Relaxed surfaces of MgHf7C4N4 (R3m)

Miller indices refer to the conventional cell with roughly a = 6.4 Å, c = 15.6 Å. A slab's termination, or an adsorbate's site, needn't be the most stable one. Unless it was free, the lattice is the bulk crystal's, which may come from another functional.

A (01-12) slab (8 C, 14 Hf, 2 Mg and 8 N atoms), relaxed in RPBE with the first 16 atoms held:
32
Lattice="6.5394 0 0 0 6.5382 0 0 0 21.9772" pbc="T T F"
Mg 0.015 0 6.297
C 1.652 1.675 6.274
N 4.871 1.664 6.306
Hf 3.266 3.269 6.319
C 1.652 4.863 6.274
N 4.871 4.874 6.306
Hf 3.25 0 6.36
Hf 0.035 3.269 6.38
C 3.266 3.269 8.543
C 3.268 0 8.573
N 6.534 0 8.604
Hf 1.652 1.64 8.555
Hf 4.884 1.637 8.588
N -0.001 3.269 8.572
Hf 1.652 4.898 8.555
Hf 4.884 4.901 8.588
Hf 3.302 0 10.86
Hf 6.522 0 10.855
N 1.617 1.62 10.931
C 4.924 1.615 10.913
Mg 3.296 3.269 10.854
Hf 6.507 3.269 10.868
N 1.617 4.918 10.931
C 4.924 4.923 10.913
Hf 1.634 1.647 13.07
Hf 4.908 1.644 13.096
Hf 1.634 4.891 13.07
Hf 4.908 4.894 13.096
C 0.016 0 13.216
N 3.264 0 13.201
C 0.012 3.269 13.228
N 3.254 3.269 13.242

A (01-12) slab (8 C, 14 Hf, 2 Mg and 8 N atoms), relaxed in RPBE with the first 16 atoms held:
32
Lattice="6.5394 0 0 0 6.5382 0 0 0 21.9772" pbc="T T F"
C 0.013 3.269 6.246
C 0.018 0 6.266
N 3.262 0 6.274
N 3.25 3.269 6.253
Hf 1.635 1.647 6.416
Hf 4.905 1.644 6.393
Hf 1.635 4.891 6.416
Hf 4.905 4.894 6.393
Hf 3.292 0 8.602
Hf 6.53 0 8.588
N 1.609 1.615 8.59
C 4.922 1.613 8.591
Mg 3.283 3.269 8.604
Hf 6.516 3.269 8.581
N 1.609 4.924 8.59
C 4.922 4.925 8.591
N -0.001 0 10.827
C 3.265 0 10.933
Hf 1.646 1.63 10.918
Hf 4.887 1.63 10.888
C 3.268 3.269 10.941
Hf 1.646 4.908 10.918
Hf 4.887 4.908 10.888
N 0.001 3.269 10.951
Hf 3.248 0 13.129
Hf 0.036 3.269 13.111
Mg 0.012 0 13.193
C 1.65 1.674 13.207
N 4.871 1.661 13.174
Hf 3.267 3.269 13.157
C 1.65 4.865 13.207
N 4.871 4.877 13.174

A (01-12) slab with C added as an adsorbate (9 C, 14 Hf, 2 Mg and 8 N atoms), relaxed in RPBE with the first 16 atoms held:
33
Lattice="0 6.5382 0 -6.5394 0 0 0 0 21.9772" pbc="T T F"
C -6.526 3.269 6.246
C -6.521 0 6.266
N -3.277 0 6.274
N -3.289 3.269 6.253
Hf -4.905 1.647 6.416
Hf -1.634 1.644 6.393
Hf -4.905 4.891 6.416
Hf -1.634 4.894 6.393
Hf -3.247 0 8.602
Hf -0.01 0 8.588
N -4.931 1.615 8.59
C -1.617 1.613 8.591
Mg -3.257 3.269 8.604
Hf -0.024 3.269 8.581
N -4.931 4.924 8.59
C -1.617 4.925 8.591
N -0.005 0.008 10.841
C -3.261 0.008 10.929
Hf -4.876 1.641 10.918
Hf -1.649 1.631 10.851
N -0.007 3.25 10.946
Hf -4.904 4.919 10.877
Hf -1.663 4.901 10.896
C -3.276 3.275 10.966
Hf -3.22 0.032 13.141
Hf -6.531 3.196 13.132
C -4.984 4.978 13.108
Mg -0.064 0.08 13.152
C -4.868 1.653 13.213
N -1.655 1.659 13.211
Hf -3.217 3.215 13.191
N -1.634 4.864 13.175
C -4.743 4.671 14.369

A (01-12) slab with C added as an adsorbate (9 C, 14 Hf, 2 Mg and 8 N atoms), relaxed in RPBE with the first 16 atoms held:
33
Lattice="0 6.5382 0 -6.5394 0 0 0 0 21.9772" pbc="T T F"
Mg -6.525 0 6.297
C -4.888 1.675 6.274
N -1.669 1.664 6.306
Hf -3.273 3.269 6.319
C -4.888 4.863 6.274
N -1.669 4.874 6.306
Hf -3.289 0 6.36
Hf -6.505 3.269 6.38
C -3.273 3.269 8.543
C -3.272 0 8.573
N -0.005 0 8.604
Hf -4.887 1.64 8.555
Hf -1.656 1.637 8.588
N -0.001 3.269 8.572
Hf -4.887 4.898 8.555
Hf -1.656 4.901 8.588
Hf -3.24 0 10.865
Hf -0.021 0 10.868
N -4.912 1.605 10.915
C -1.628 1.605 10.901
Mg -3.246 3.269 10.871
Hf -0.027 3.269 10.874
N -4.912 4.933 10.915
C -1.628 4.933 10.9
C -0.001 3.271 12.994
Hf -4.894 1.627 13.104
Hf -1.654 1.627 13.127
Hf -4.895 4.912 13.105
Hf -1.654 4.913 13.127
C -6.528 0.001 13.194
N -3.284 0 13.184
N -3.294 3.269 13.208
C -6.539 3.27 14.347
